Relaxed crystal structures

Bi2TeBr (R-3m), relaxed in r2SCAN+rVV10:
{"group": "R-3m", "cell": {"a": 4.333, "c": 52.822}, "sites": [["Bi", "6c", 0, 0, 0.0622], ["Bi", "6c", 0, 0, 0.1827], ["Te", "6c", 0, 0, 0.3036], ["Br", "6c", 0, 0, 0.43]]}

Bi3AlTeCl4 (R-3m), relaxed in r2SCAN+rVV10:
{"group": "R-3m", "cell": {"a": 8.506, "c": 28.724}, "sites": [["Bi", "18h", 0.8328, 0.1672, 0.0312], ["Te", "6c", 0, 0, 0.361], ["Al", "6c", 0, 0, 0.1834], ["Cl", "6c", 0, 0, 0.1071], ["Cl", "18h", 0.1376, 0.8624, 0.2071]]}

Ca3Bi6Te2Cl8 (R-3m), relaxed in r2SCAN+rVV10:
{"group": "R-3m", "cell": {"a": 8.36, "c": 29.521}, "sites": [["Bi", "18h", 0.1656, 0.8344, 0.0317], ["Te", "6c", 0, 0, 0.3092], ["Ca", "9d", 0.5, 0, 0.5], ["Cl", "6c", 0, 0, 0.115], ["Cl", "18h", 0.5123, 0.4877, 0.1192]]}

Ca3Bi6Te2Cl8 (R-3m), relaxed in r2SCAN+rVV10:
{"group": "R-3m", "cell": {"a": 8.348, "c": 29.907}, "sites": [["Bi", "18h", 0.8338, 0.1662, 0.0308], ["Te", "6c", 0, 0, 0.3588], ["Ca", "9d", 0.5, 0, 0.5], ["Cl", "6c", 0, 0, 0.1147], ["Cl", "18h", 0.5129, 0.4871, 0.1194]]}

Ca3Bi6Te2Cl8 (C2/m), no spin, relaxed in r2SCAN+rVV10:
{"group": "C2/m", "cell": {"a": 14.489, "b": 8.351, "c": 10.994, "beta": 115.93}, "sites": [["Bi", "4i", 0.1995, 0, 0.1012], ["Bi", "8j", 0.948, 0.2414, 0.0933], ["Te", "4i", 0.689, 0, 0.0689], ["Ca", "2d", 0, 0.5, 0.5], ["Ca", "4f", 0.25, 0.25, 0.5], ["Cl", "4i", 0.6208, 0, 0.3569], ["Cl", "4i", 0.1284, 0, 0.3413], ["Cl", "8j", 0.8636, 0.2658, 0.3585]]}

Ca3Bi6Te2Cl8 (P-3m1), no spin, relaxed in r2SCAN+rVV10:
{"group": "P-3m1", "cell": {"a": 8.262, "c": 10.104}, "sites": [["Bi", "6i", 0.1628, 0.8372, 0.0958], ["Te", "2d", "1/3", "2/3", 0.9335], ["Ca", "3f", 0.5, 0, 0.5], ["Cl", "2d", "1/3", "2/3", 0.356], ["Cl", "6i", 0.8238, 0.1762, 0.3565]]}

Ca3Bi6Te2Cl8 (C2/m), relaxed in r2SCAN+rVV10:
{"group": "C2/m", "cell": {"a": 20.456, "b": 8.356, "c": 7.204, "beta": 103.69}, "sites": [["Bi", "4i", 0.7992, 0.5, 0.2114], ["Bi", "8j", 0.799, 0.2415, 0.6959], ["Te", "4i", 0.7804, 0, 0.1853], ["Ca", "2b", 0, 0.5, 0], ["Ca", "4h", 0, 0.2392, 0.5], ["Cl", "4i", 0.922, 0, 0.5914], ["Cl", "4i", 0.9293, 0.5, 0.6132], ["Cl", "8j", 0.9277, 0.2705, 0.1322]]}

Bi6Cd3Te2Cl8 (C2/m), relaxed in r2SCAN+rVV10:
{"group": "C2/m", "cell": {"a": 20.158, "b": 8.227, "c": 7.09, "beta": 103.48}, "sites": [["Bi", "4i", 0.8018, 0.5, 0.214], ["Bi", "8j", 0.8, 0.2398, 0.6962], ["Te", "4i", 0.781, 0, 0.1843], ["Cd", "2b", 0, 0.5, 0], ["Cd", "4h", 0, 0.2405, 0.5], ["Cl", "4i", 0.9244, 0, 0.5869], ["Cl", "4i", 0.9278, 0.5, 0.6108], ["Cl", "8j", 0.9339, 0.271, 0.1389]]}

Bi6Cd3Te2Cl8 (C2/m), no spin, relaxed in r2SCAN+rVV10:
{"group": "C2/m", "cell": {"a": 14.243, "b": 8.231, "c": 10.911, "beta": 116.82}, "sites": [["Bi", "4i", 0.8736, 0, 0.1139], ["Bi", "8j", 0.1166, 0.2389, 0.0907], ["Te", "4i", 0.3548, 0, 0.0716], ["Cd", "2d", 0, 0.5, 0.5], ["Cd", "4f", 0.25, 0.25, 0.5], ["Cl", "4i", 0.6244, 0, 0.3517], ["Cl", "4i", 0.1272, 0, 0.3426], ["Cl", "8j", 0.8653, 0.2673, 0.3734]]}

Bi6Cd3Te2Cl8 (P-1), no spin, relaxed in r2SCAN+rVV10:
{"group": "P-1", "cell": {"a": 8.204, "b": 7.076, "c": 10.107, "alpha": 103.55, "beta": 89.88, "gamma": 90.18}, "sites": [["Bi", "2i", 0.7528, 0.8474, 0.0937], ["Bi", "2i", 0.0058, 0.3798, 0.1076], ["Bi", "2i", 0.4948, 0.3743, 0.1019], ["Te", "2i", 0.2469, 0.8519, 0.0623], ["Cd", "1h", 0.5, 0.5, 0.5], ["Cd", "2i", 0.2413, -0.0054, 0.4902], ["Cl", "2i", -0.0047, 0.0887, 0.3538], ["Cl", "2i", 0.5057, 0.1168, 0.3605], ["Cl", "2i", 0.2728, 0.6274, 0.3552], ["Cl", "2i", 0.7304, 0.6414, 0.3679]]}

Bi6Mg3Te2Br8 (P-1), relaxed in r2SCAN+rVV10:
{"group": "P-1", "cell": {"a": 8.234, "b": 7.088, "c": 10.575, "alpha": 103.26, "beta": 89.96, "gamma": 90.08}, "sites": [["Bi", "2i", 0.7519, 0.8471, 0.0896], ["Bi", "2i", 0.0059, 0.3774, 0.1014], ["Bi", "2i", 0.4947, 0.3745, 0.098], ["Te", "2i", 0.2481, 0.8513, 0.0598], ["Mg", "1h", 0.5, 0.5, 0.5], ["Mg", "2i", 0.2385, 0.9968, 0.4947], ["Br", "2i", 0.997, 0.0921, 0.3548], ["Br", "2i", 0.5039, 0.1202, 0.361], ["Br", "2i", 0.269, 0.6258, 0.356], ["Br", "2i", 0.7352, 0.6356, 0.3663]]}

Bi6Mg3Te2Br8 (P-1), relaxed in r2SCAN:
{"group": "P-1", "cell": {"a": 8.309, "b": 7.144, "c": 10.708, "alpha": 103.32, "beta": 89.97, "gamma": 90.07}, "sites": [["Bi", "2i", 0.7515, 0.8471, 0.0884], ["Bi", "2i", 0.0061, 0.3768, 0.0997], ["Bi", "2i", 0.4944, 0.3749, 0.0971], ["Te", "2i", 0.2485, 0.8504, 0.0574], ["Mg", "1h", 0.5, 0.5, 0.5], ["Mg", "2i", 0.2382, 0.9965, 0.4954], ["Br", "2i", 0.9976, 0.0871, 0.3552], ["Br", "2i", 0.505, 0.1218, 0.3623], ["Br", "2i", 0.2714, 0.6273, 0.357], ["Br", "2i", 0.7326, 0.638, 0.3673]]}
